Relaxed structures from a DFT study of a Si vacancy near the interface of SiO2 on the polar faces of 4H-SiC

They can include metastable forms and reference structures, such as a clean host or a free molecule. Learned potentials proposed many of the starting structures, and made any amorphous part.

A periodic cell (C91H8O63Si119, charge +1, net moment 1 μB), relaxed in HSE06:
281
Lattice="11.0972 0 0 -0.4268 11.089 0 -0.8096 0.6209 25.9901" pbc="T T T"
C 4.057 4.629 0.478
C 3.166 7.625 0.602
C 4.932 1.627 0.656
C 0.973 5.301 0.722
C 6.162 6.863 0.678
C 8.271 9.033 0.705
C 10.846 0.117 0.778
C 7.955 1.049 0.754
C 1.881 2.382 0.767
C 10.007 3.057 0.815
C 7.021 3.897 0.796
C 9.189 6.072 0.815
C 0.182 8.292 0.807
C 5.3 9.802 0.796
C 2.315 10.56 0.762
Si 2.767 5.854 1.137
Si 3.625 2.895 1.222
Si 5.715 5.146 1.267
Si 7.854 7.323 1.339
Si 4.869 8.057 1.308
Si 1.897 8.817 1.331
Si 7.026 10.32 1.275
Si 1.456 0.661 1.383
Si 6.586 2.183 1.361
Si 0.608 3.586 1.39
Si 8.727 4.328 1.398
Si -0.215 6.586 1.436
Si 9.98 9.502 1.377
Si 4.031 11.031 1.363
Si 9.629 1.367 1.511
C 2.95 5.894 3.114
C 3.617 2.882 3.159
C 5.57 5.255 3.182
C 7.888 7.321 3.23
C 4.826 7.855 3.208
C 1.907 8.802 3.227
C 7.002 10.289 3.201
C 4.04 10.986 3.248
C 1.468 0.666 3.265
C 9.594 1.393 3.347
C 6.568 2.19 3.25
C 0.641 3.641 3.272
C 8.694 4.381 3.274
C -0.168 6.567 3.293
C 9.999 9.521 3.262
C 4.443 6.333 3.356
Si 5.268 3.452 3.831
Si 2.398 4.161 3.808
Si 7.366 5.631 3.84
Si 1.578 7.064 3.837
Si 6.553 8.508 3.821
Si 6.157 0.435 3.859
Si 3.188 1.155 3.853
Si 0.22 1.907 3.92
Si 8.284 2.646 3.89
Si 10.438 4.857 3.888
Si 9.605 7.8 3.882
Si 3.616 9.224 3.851
Si 0.62 10.023 3.877
Si 8.713 10.739 3.899
C 5.288 3.426 5.741
C 2.384 4.152 5.731
C 7.391 5.621 5.742
C 1.557 7.066 5.743
C 6.568 8.532 5.732
C 6.164 0.427 5.753
C 3.19 1.161 5.759
C 0.211 1.906 5.794
C 8.29 2.639 5.77
C 10.435 4.856 5.767
C 9.6 7.801 5.767
C 3.618 9.255 5.757
C 0.628 10.024 5.774
C 8.717 10.746 5.779
Si 1.484 0.667 6.405
Si 9.579 1.398 6.381
Si 6.584 2.153 6.379
Si 3.613 2.884 6.396
Si 0.643 3.642 6.38
Si 8.713 4.365 6.372
Si 5.725 5.112 6.428
Si 2.775 5.84 6.448
Si -0.196 6.572 6.371
Si 7.875 7.33 6.369
Si 4.895 8.085 6.446
Si 1.911 8.797 6.399
Si 10.014 9.53 6.4
Si 7.006 10.28 6.397
Si 4.045 11.016 6.394
C 8.728 4.365 8.244
C -0.2 6.584 8.243
C 7.866 7.336 8.239
C 1.482 0.671 8.291
C 9.578 1.393 8.251
C 6.577 2.132 8.256
C 3.615 2.886 8.289
C 0.651 3.634 8.253
C 5.721 5.121 8.276
C 2.775 5.844 8.309
C 4.889 8.057 8.298
C 1.913 8.796 8.284
C 10.014 9.537 8.28
C 7.012 10.279 8.284
C 4.037 11.016 8.286
Si 10.042 3.108 8.846
Si 7 3.854 8.847
Si 9.17 6.119 8.828
Si 7.877 0.921 8.916
Si 4.883 1.65 8.948
Si 1.91 2.4 8.931
Si 1.049 5.345 8.924
Si 6.179 6.836 8.921
Si 3.186 7.573 8.949
Si 0.2 8.305 8.908
Si 8.302 9.051 8.909
Si 5.314 9.796 8.94
Si 2.332 10.525 8.924
Si -0.663 11.269 8.91
Si 4.034 4.598 8.952
C 10.055 3.096 10.703
C 6.985 3.849 10.689
C 9.167 6.123 10.67
C 7.879 0.925 10.821
C 1.91 2.411 10.83
C 4.041 4.608 10.839
C 1.056 5.344 10.823
C 6.171 6.832 10.8
C 3.196 7.569 10.836
C 0.197 8.296 10.791
C 8.297 9.047 10.797
C 5.311 9.785 10.832
C 2.329 10.525 10.805
C -0.667 11.277 10.796
C 4.881 1.65 10.869
Si 8.737 4.356 11.096
Si 1.472 0.677 11.412
Si 5.776 5.092 11.404
Si -0.255 6.563 11.404
Si 7.89 7.302 11.398
Si 1.896 8.803 11.43
Si 10.016 9.545 11.399
Si 7.024 10.283 11.447
Si 9.589 1.428 11.457
Si 6.607 2.163 11.458
Si 3.601 2.898 11.514
Si 0.604 3.621 11.463
Si 2.766 5.844 11.47
Si 4.905 8.063 11.482
Si 4.022 10.999 11.491
C 8.742 4.338 12.816
C 1.477 0.678 13.263
C 5.821 5.081 13.274
C -0.283 6.531 13.298
C 7.905 7.268 13.285
C 1.878 8.797 13.297
C 10.018 9.558 13.262
C 7.022 10.281 13.328
C 9.584 1.453 13.426
C 6.622 2.177 13.382
C 0.564 3.625 13.406
C 2.786 5.859 13.364
C 4.922 8.055 13.412
C 4.02 10.979 13.405
C 3.583 2.92 13.465
Si 10.196 4.791 13.847
Si 7.642 5.435 13.797
Si 9.599 7.815 13.85
Si 8.358 2.881 13.876
Si 4.558 6.297 13.931
Si 1.422 7.072 13.902
Si 0.618 10.047 13.887
Si 8.731 10.775 13.932
Si 6.17 0.429 13.971
Si 3.161 1.145 13.967
Si 0.226 1.872 13.994
Si 5.351 3.414 13.968
Si 2.245 4.196 14.047
Si 6.668 8.527 13.966
Si 3.555 9.214 14.043
C 8.723 4.405 15.133
H 1.256 7.144 15.347
O 9.545 7.946 15.476
O 0.666 10.216 15.527
O 6.06 0.443 15.582
O 2.95 1.024 15.592
O 0.428 1.658 15.649
O 5.513 3.628 15.593
O 4.797 6.159 15.554
O 6.998 8.561 15.59
O 8.739 10.512 15.558
O 1.981 4.484 15.655
O 3.321 8.933 15.652
Si 8.492 9.003 16.13
Si 1.526 0.543 16.223
H 8.707 4.443 16.218
Si 5.18 4.91 16.526
Si 6.216 0.745 17.15
H 10.398 1.776 17.095
Si 2.389 5.131 17.095
O 2.434 6.745 17.083
Si 3.068 8.241 17.116
O 7.449 1.768 17.32
O 3.868 4.564 17.397
O 4.884 1.459 17.745
O 6.261 5.273 17.659
O 8.752 8.943 17.695
O 4.524 8.183 17.795
O 1.219 11.49 17.819
O 10.013 1.546 17.948
O 6.06 10.399 17.859
O 2.068 9.093 18.058
O 1.493 4.58 18.319
Si 8.601 2.156 18.384
O 8.705 3.778 18.502
Si 5.569 9.065 18.639
O 8.939 6.475 18.706
Si 8.382 7.981 18.935
Si 1.469 10.315 18.936
O 6.772 8.067 19.037
Si 4.542 2.213 19.142
O 2.98 2.597 19.264
Si 5.868 5.033 19.256
O 5.467 3.482 19.417
Si 8.686 5.068 19.481
Si 1.874 3.699 19.64
O 0.058 10.016 19.649
H 4.82 5.934 19.726
O 8.167 1.461 19.779
O 4.856 9.553 19.987
O 7.213 5.222 20.134
O 0.521 2.997 20.183
O 2.502 10.649 20.158
O 4.947 1.159 20.287
O 9.04 8.587 20.264
O 9.778 4.843 20.641
Si 4.05 10.76 20.666
Si 10.082 9.686 20.808
O 2.429 4.648 20.86
Si 8.669 1.16 21.276
Si -0.52 3.589 21.285
O 9.24 10.972 21.308
O 9.538 2.453 21.74
O 1.052 6.691 21.748
O -0.242 9.012 22.064
O 7.348 0.928 22.206
Si 1.65 5.238 22.155
O 4.514 10.672 22.218
O 0.41 4.213 22.479
Si 0.196 7.631 22.745
Si 5.621 11.519 23.057
O 9.977 6.789 23.217
O 2.538 5.486 23.488
O 5.223 1.556 23.842
O 1.153 7.918 24.027
O 8.819 4.472 24.142
O 4.142 3.696 24.236
O 9.748 2.045 24.347
O 5.078 5.999 24.299
O 3.942 8.198 24.261
O 6.69 8.248 24.285
O 2.377 10.128 24.335
O 6.16 10.65 24.3
O 2.623 1.595 24.383
O 8.711 10.386 24.357
O -0.006 11.264 24.35
Si 9.599 5.881 24.485
Si 3.685 5.171 24.582
Si 2.442 8.57 24.743
Si 4.085 2.2 24.753
Si 5.324 7.521 24.8
Si 7.315 9.678 24.836
Si 1.496 11.331 24.906
Si 9.627 11.64 24.902
Si 8.786 3.131 25.075
O -0.089 5.659 25.303
O 7.436 2.151 25.37
O 8.58 6.781 25.379
H 0.984 3.011 25.663
H 6.234 4.513 25.69
H -0.651 8.867 25.702
H 4.46 10.421 25.692

A periodic cell (C91H8O63Si119, net moment 2 μB), relaxed in HSE06:
281
Lattice="11.0972 0 0 -0.4268 11.089 0 -0.8096 0.6209 25.9901" pbc="T T T"
C 4.054 4.625 0.476
C 0.918 5.274 0.631
C 3.159 7.612 0.622
C 4.908 1.627 0.682
C 6.139 6.864 0.72
C 8.257 9.036 0.728
C 10.83 0.116 0.79
C 7.92 1.053 0.769
C 1.865 2.375 0.778
C 9.968 3.054 0.8
C 9.158 6.065 0.812
C 0.17 8.283 0.818
C 2.3 10.537 0.785
C 6.966 3.921 0.878
C 5.276 9.77 0.873
Si 2.69 5.819 0.984
Si 3.602 2.917 1.249
Si 7.009 10.322 1.307
Si 1.446 0.652 1.399
Si 6.556 2.189 1.401
Si 0.576 3.577 1.377
Si 8.699 4.327 1.418
Si 5.666 5.182 1.381
Si -0.236 6.566 1.419
Si 7.841 7.324 1.367
Si 4.851 8.018 1.418
Si 1.889 8.782 1.363
Si 9.972 9.497 1.394
Si 4.012 11.027 1.396
Si 9.604 1.367 1.515
C 3.577 3.006 3.175
C 7.893 7.332 3.246
C 1.936 8.686 3.247
C 7.023 10.326 3.218
C 1.471 0.647 3.275
C 9.585 1.395 3.348
C 6.543 2.201 3.279
C 0.586 3.616 3.256
C 8.696 4.364 3.284
C 5.61 5.303 3.321
C -0.226 6.539 3.277
C 4.894 7.887 3.338
C 10.01 9.517 3.272
C 4.021 11.014 3.271
Si 6.152 0.447 3.885
Si 3.171 1.208 3.872
Si 0.207 1.893 3.924
Si 8.272 2.642 3.909
Si 5.258 3.482 3.886
Si 2.254 4.272 3.851
Si 10.409 4.834 3.895
Si 7.426 5.63 3.882
Si 1.514 6.898 3.889
Si 9.603 7.798 3.891
Si 6.61 8.568 3.863
Si 3.617 9.231 3.903
Si 0.641 9.977 3.891
Si 8.729 10.753 3.913
C 4.851 6.48 4.028
C 4.554 6.383 5.564
C 6.176 0.425 5.77
C 3.192 1.186 5.767
C 0.211 1.906 5.797
C 8.3 2.638 5.784
C 5.313 3.399 5.77
C 2.351 4.135 5.75
C 10.452 4.851 5.773
C 7.47 5.607 5.762
C 1.505 7.073 5.769
C 9.607 7.808 5.773
C 6.622 8.584 5.751
C 3.618 9.304 5.782
C 0.64 10.027 5.78
C 8.741 10.762 5.79
Si 2.813 5.86 6.327
Si 1.491 0.674 6.404
Si 9.59 1.404 6.39
Si 6.588 2.148 6.387
Si 3.617 2.904 6.398
Si 0.651 3.637 6.386
Si 8.742 4.366 6.382
Si 5.757 5.13 6.354
Si -0.201 6.576 6.38
Si 7.887 7.337 6.374
Si 4.919 8.081 6.364
Si 1.92 8.796 6.4
Si 10.027 9.534 6.402
Si 7.032 10.293 6.406
Si 4.043 11.033 6.396
C 5.739 5.13 8.236
C 2.805 5.857 8.247
C 7.883 7.343 8.245
C 1.492 0.677 8.293
C 9.591 1.401 8.261
C 6.592 2.136 8.266
C 3.626 2.894 8.292
C 0.66 3.637 8.26
C 8.746 4.365 8.256
C -0.194 6.587 8.251
C 4.906 8.068 8.258
C 1.923 8.803 8.286
C 10.028 9.542 8.285
C 7.03 10.291 8.293
C 4.046 11.029 8.29
Si 7.005 3.869 8.833
Si 9.181 6.122 8.83
Si 7.888 0.93 8.921
Si 4.894 1.66 8.945
Si 1.924 2.408 8.927
Si 10.056 3.115 8.853
Si 4.053 4.618 8.914
Si 1.084 5.357 8.893
Si 6.183 6.842 8.89
Si 3.21 7.574 8.911
Si 0.214 8.307 8.904
Si 8.313 9.056 8.908
Si 5.323 9.793 8.92
Si 2.345 10.53 8.918
Si -0.65 11.274 8.91
C 10.068 3.101 10.711
C 6.995 3.857 10.683
C 9.179 6.127 10.674
C 7.892 0.932 10.828
C 1.922 2.416 10.829
C 4.054 4.617 10.82
C 1.075 5.351 10.807
C 6.181 6.838 10.784
C 3.21 7.574 10.816
C 0.208 8.302 10.791
C 8.31 9.053 10.799
C 5.323 9.79 10.823
C 2.341 10.531 10.804
C -0.654 11.281 10.799
C 4.893 1.657 10.87
Si 8.746 4.361 11.091
Si 1.485 0.682 11.408
Si 5.786 5.101 11.388
Si -0.239 6.566 11.391
Si 7.898 7.306 11.387
Si 1.912 8.805 11.416
Si 10.028 9.549 11.395
Si 7.034 10.287 11.44
Si 9.601 1.433 11.456
Si 6.619 2.172 11.451
Si 3.615 2.908 11.499
Si 0.62 3.63 11.452
Si 2.782 5.85 11.45
Si 4.916 8.067 11.463
Si 4.035 11.004 11.481
C 8.751 4.342 12.813
C 1.489 0.683 13.264
C 5.831 5.086 13.267
C -0.27 6.534 13.29
C 7.915 7.273 13.28
C 1.892 8.8 13.289
C 10.03 9.562 13.262
C 7.032 10.285 13.328
C 9.595 1.457 13.43
C 6.633 2.183 13.381
C 0.577 3.631 13.405
C 2.798 5.863 13.354
C 4.933 8.059 13.404
C 4.031 10.984 13.402
C 3.595 2.927 13.459
Si 10.207 4.796 13.84
Si 7.652 5.44 13.789
Si 9.611 7.817 13.84
Si 8.369 2.886 13.873
Si 4.568 6.302 13.919
Si 1.435 7.075 13.889
Si 0.631 10.05 13.88
Si 8.742 10.778 13.929
Si 6.181 0.435 13.965
Si 3.173 1.152 13.961
Si 0.237 1.878 13.992
Si 5.361 3.42 13.958
Si 2.258 4.201 14.037
Si 6.678 8.53 13.957
Si 3.567 9.218 14.033
C 8.734 4.412 15.13
H 1.274 7.146 15.336
O 4.802 6.163 15.548
O 9.555 7.944 15.47
O 0.682 10.216 15.524
O 6.069 0.449 15.58
O 2.961 1.032 15.591
O 5.521 3.632 15.588
O 7.007 8.561 15.586
O 3.333 8.938 15.649
O 8.749 10.511 15.558
O 0.436 1.659 15.652
O 1.999 4.488 15.652
Si 8.502 9 16.121
Si 1.537 0.545 16.216
H 8.718 4.451 16.215
Si 5.189 4.915 16.516
Si 6.219 0.746 17.146
H 10.394 1.753 17.1
Si 2.403 5.135 17.089
O 2.444 6.749 17.085
Si 3.076 8.245 17.108
O 7.447 1.772 17.331
O 3.882 4.571 17.398
O 6.271 5.275 17.654
O 8.762 8.935 17.688
O 4.885 1.452 17.751
O 4.531 8.185 17.794
O 1.225 11.489 17.817
O 6.069 10.4 17.855
O 10.011 1.532 17.957
O 2.077 9.093 18.058
O 1.508 4.586 18.319
Si 8.602 2.147 18.394
O 8.712 3.769 18.516
Si 5.579 9.066 18.634
O 8.947 6.468 18.71
Si 8.392 7.977 18.93
Si 1.477 10.315 18.935
O 6.782 8.068 19.034
Si 4.548 2.212 19.145
Si 5.873 5.032 19.247
O 2.989 2.606 19.275
O 5.479 3.48 19.412
Si 8.69 5.064 19.489
Si 1.88 3.709 19.645
H 4.823 5.929 19.719
O 0.071 10.017 19.662
O 8.164 1.451 19.789
O 4.869 9.557 19.983
O 7.214 5.223 20.132
O 0.525 3.003 20.178
O 2.514 10.65 20.154
O 4.951 1.162 20.295
O 9.054 8.581 20.258
O 9.777 4.837 20.654
Si 4.06 10.759 20.669
Si 10.09 9.679 20.817
O 2.423 4.657 20.871
Si 8.665 1.149 21.288
Si -0.516 3.58 21.288
O 9.236 10.959 21.312
O 9.546 2.439 21.736
O 1.031 6.676 21.786
O -0.242 9.003 22.076
O 7.344 0.923 22.22
Si 1.647 5.228 22.18
O 4.523 10.659 22.218
O 0.412 4.192 22.487
Si 0.165 7.618 22.775
Si 5.613 11.515 23.075
O 9.914 6.798 23.201
O 2.545 5.471 23.505
O 5.189 1.54 23.843
O 8.72 4.452 24.104
O 1.12 7.899 24.065
O 4.151 3.684 24.239
O 5.085 6.001 24.313
O 3.917 8.182 24.277
O 6.655 8.259 24.316
O 2.343 10.117 24.333
O 6.147 10.66 24.326
O 2.611 1.586 24.411
O 9.681 2.03 24.351
Si 9.501 5.861 24.448
O 8.695 10.377 24.372
O -0.024 11.283 24.364
Si 3.705 5.159 24.596
Si 4.072 2.194 24.78
Si 5.299 7.52 24.843
Si 2.423 8.566 24.765
Si 7.297 9.681 24.867
Si 1.478 11.323 24.932
Si 9.603 11.64 24.919
Si 8.722 3.128 25.072
O -0.192 5.581 25.235
O 7.363 2.172 25.382
O 8.508 6.758 25.367
H 0.981 2.995 25.673
H -0.653 8.874 25.713
H 6.143 4.574 25.773
H 4.426 10.341 25.769

A periodic cell (C91H8O63Si119, charge -1, net moment 3 μB), relaxed in HSE06:
281
Lattice="11.0972 0 0 -0.4268 11.089 0 -0.8096 0.6209 25.9901" pbc="T T T"
C 4.054 4.632 0.505
C 3.161 7.624 0.631
C 4.932 1.634 0.661
C 0.957 5.295 0.704
C 6.149 6.863 0.71
C 8.268 9.031 0.717
C 10.847 0.115 0.784
C 7.958 1.045 0.75
C 1.885 2.38 0.776
C 10.009 3.052 0.803
C 7.028 3.89 0.776
C 9.177 6.069 0.818
C 0.179 8.29 0.82
C 5.3 9.816 0.781
C 2.315 10.56 0.774
Si 3.626 2.901 1.25
Si 2.74 5.849 1.165
Si 5.722 5.136 1.317
Si 7.025 10.323 1.293
Si 1.458 0.662 1.398
Si 6.594 2.181 1.37
Si 0.605 3.581 1.4
Si 8.727 4.322 1.408
Si -0.227 6.58 1.447
Si 7.843 7.319 1.366
Si 4.866 8.072 1.356
Si 1.895 8.815 1.36
Si 9.977 9.499 1.393
Si 4.035 11.04 1.379
Si 9.627 1.367 1.516
C 2.578 5.793 3.037
C 3.62 2.896 3.172
C 5.822 5.017 3.159
C 7.876 7.322 3.244
C 4.907 8.207 3.187
C 1.902 8.81 3.243
C 7.042 10.313 3.206
C 1.467 0.668 3.274
C 9.601 1.389 3.347
C 6.593 2.141 3.252
C 0.618 3.6 3.275
C 8.743 4.359 3.277
C -0.228 6.577 3.299
C 9.998 9.523 3.272
C 4.028 11.043 3.255
Si 2.354 4.133 3.821
Si 6.584 8.559 3.847
Si 6.17 0.422 3.866
Si 3.185 1.184 3.862
Si 0.209 1.896 3.926
Si 8.294 2.637 3.895
Si 5.302 3.399 3.854
Si 10.451 4.845 3.894
Si 7.422 5.603 3.863
Si 1.516 7.074 3.851
Si 9.577 7.804 3.892
Si 3.605 9.295 3.878
Si 0.619 10.025 3.886
Si 8.724 10.753 3.905
C 2.346 4.128 5.733
C 1.495 7.076 5.747
C 6.598 8.571 5.745
C 6.172 0.416 5.761
C 3.185 1.178 5.766
C 0.203 1.899 5.801
C 8.298 2.633 5.778
C 5.316 3.377 5.752
C 10.448 4.85 5.776
C 7.452 5.597 5.753
C 9.586 7.809 5.776
C 3.606 9.312 5.77
C 0.623 10.031 5.781
C 8.727 10.758 5.787
C 4.466 6.351 5.893
Si 5.734 5.115 6.345
Si 1.484 0.67 6.402
Si 9.581 1.398 6.385
Si 6.586 2.139 6.376
Si 3.616 2.9 6.384
Si 0.647 3.633 6.376
Si 8.731 4.364 6.37
Si 2.771 5.849 6.365
Si -0.21 6.581 6.365
Si 7.864 7.328 6.362
Si 4.889 8.071 6.358
Si 1.912 8.797 6.387
Si 10.012 9.532 6.398
Si 7.017 10.278 6.396
Si 4.037 11.029 6.389
C -0.21 6.585 8.247
C 7.864 7.336 8.241
C 1.482 0.673 8.295
C 9.58 1.394 8.26
C 6.585 2.128 8.263
C 3.616 2.89 8.287
C 0.648 3.63 8.259
C 8.736 4.359 8.254
C 5.737 5.108 8.251
C 2.753 5.843 8.286
C 4.892 8.079 8.276
C 1.909 8.8 8.282
C 10.014 9.538 8.286
C 7.018 10.285 8.292
C 4.037 11.027 8.291
Si 10.045 3.109 8.845
Si 6.996 3.859 8.835
Si 9.165 6.118 8.82
Si 7.877 0.921 8.913
Si 4.885 1.657 8.936
Si 1.914 2.405 8.92
Si 4.038 4.615 8.909
Si 1.055 5.349 8.909
Si 6.163 6.834 8.88
Si 3.194 7.567 8.908
Si 0.201 8.303 8.897
Si 8.298 9.048 8.9
Si 5.311 9.79 8.923
Si 2.335 10.525 8.912
Si -0.661 11.269 8.904
C 10.056 3.095 10.708
C 6.987 3.848 10.688
C 9.165 6.123 10.671
C 7.881 0.925 10.826
C 1.91 2.412 10.829
C 4.041 4.612 10.822
C 1.052 5.344 10.821
C 6.168 6.833 10.784
C 3.195 7.57 10.82
C 0.196 8.297 10.79
C 8.297 9.048 10.797
C 5.312 9.79 10.83
C 2.33 10.527 10.804
C -0.666 11.277 10.799
C 4.882 1.654 10.869
Si 8.736 4.356 11.086
Si 1.475 0.678 11.403
Si 9.59 1.428 11.448
Si 6.608 2.167 11.447
Si 5.774 5.095 11.381
Si 2.766 5.846 11.446
Si -0.256 6.563 11.392
Si 7.883 7.301 11.381
Si 1.9 8.801 11.412
Si 10.015 9.544 11.389
Si 7.022 10.283 11.436
Si 3.603 2.905 11.494
Si 0.606 3.623 11.452
Si 4.903 8.063 11.457
Si 4.024 11.002 11.476
C 8.743 4.34 12.811
C 1.477 0.679 13.263
C 5.82 5.083 13.265
C -0.283 6.533 13.295
C 7.903 7.27 13.279
C 1.88 8.797 13.289
C 10.018 9.559 13.261
C 7.022 10.282 13.327
C 9.584 1.454 13.428
C 6.623 2.179 13.381
C 0.565 3.627 13.408
C 2.786 5.86 13.354
C 4.921 8.057 13.403
C 4.02 10.982 13.402
C 3.584 2.924 13.46
Si 10.196 4.794 13.839
Si 7.64 5.437 13.784
Si 9.598 7.815 13.839
Si 8.358 2.883 13.868
Si 4.557 6.299 13.914
Si 1.423 7.073 13.887
Si 0.62 10.046 13.877
Si 8.731 10.776 13.924
Si 6.171 0.431 13.961
Si 3.162 1.15 13.957
Si 0.225 1.874 13.987
Si 5.35 3.417 13.954
Si 2.248 4.198 14.035
Si 6.666 8.527 13.953
Si 3.557 9.216 14.027
C 8.722 4.408 15.127
H 1.265 7.145 15.335
O 4.792 6.163 15.545
O 9.541 7.943 15.471
O 0.672 10.212 15.523
O 6.063 0.444 15.579
O 2.95 1.03 15.589
O 5.511 3.63 15.587
O 6.993 8.562 15.586
O 3.325 8.942 15.648
O 8.738 10.512 15.556
O 0.423 1.653 15.65
O 1.992 4.486 15.654
Si 8.489 9.002 16.116
Si 1.527 0.542 16.211
H 8.703 4.449 16.212
Si 5.182 4.916 16.51
Si 6.213 0.754 17.14
H 10.381 1.753 17.061
Si 2.398 5.137 17.087
O 2.44 6.752 17.085
Si 3.071 8.248 17.105
O 7.444 1.776 17.325
O 3.877 4.575 17.399
O 6.265 5.278 17.648
O 4.88 1.47 17.735
O 8.749 8.944 17.685
O 4.526 8.192 17.793
O 1.219 11.489 17.813
O 10.014 1.558 17.933
O 6.054 10.413 17.863
O 2.074 9.095 18.059
O 1.505 4.595 18.321
Si 8.604 2.158 18.381
O 8.703 3.78 18.51
Si 5.567 9.075 18.638
O 8.938 6.479 18.707
Si 8.383 7.989 18.929
Si 1.473 10.318 18.933
O 6.772 8.078 19.037
Si 4.543 2.221 19.134
Si 5.867 5.04 19.241
O 2.983 2.612 19.27
O 5.473 3.488 19.409
Si 8.685 5.074 19.485
Si 1.879 3.719 19.647
H 4.819 5.938 19.711
O 0.066 10.017 19.655
O 8.179 1.456 19.774
O 4.854 9.558 19.988
O 7.208 5.232 20.127
O 0.522 3.014 20.177
O 2.507 10.661 20.152
O 4.953 1.164 20.273
O 9.043 8.594 20.255
O 9.776 4.85 20.645
Si 4.054 10.769 20.67
Si 10.089 9.684 20.817
O 2.429 4.662 20.871
Si 8.671 1.161 21.279
Si -0.516 3.597 21.289
O 9.244 10.973 21.306
O 9.543 2.456 21.726
O 1.041 6.688 21.767
O -0.244 9.003 22.068
O 7.343 0.939 22.195
Si 1.654 5.243 22.182
O 4.518 10.689 22.216
O 0.415 4.208 22.481
Si 0.186 7.625 22.775
Si 5.623 11.534 23.07
O 9.953 6.789 23.216
O 2.536 5.49 23.508
O 5.22 1.575 23.837
O 1.142 7.913 24.048
O 8.809 4.455 24.119
O 4.117 3.699 24.234
O 9.746 2.033 24.337
O 5.067 6.001 24.314
O 3.926 8.189 24.28
O 6.663 8.257 24.299
O 2.36 10.115 24.339
O 6.171 10.658 24.291
O 2.632 1.579 24.383
O 8.708 10.38 24.361
O -0.006 11.263 24.354
Si 9.563 5.873 24.488
Si 3.681 5.172 24.624
Si 4.08 2.206 24.772
Si 5.307 7.519 24.842
Si 2.433 8.565 24.784
Si 7.31 9.676 24.857
Si 1.495 11.325 24.927
Si 9.626 11.634 24.917
Si 8.786 3.122 25.077
O -0.126 5.653 25.289
O 7.443 2.136 25.361
O 8.532 6.759 25.372
H 0.994 3.01 25.672
H 6.262 4.488 25.673
H -0.649 8.869 25.716
H 4.465 10.464 25.679
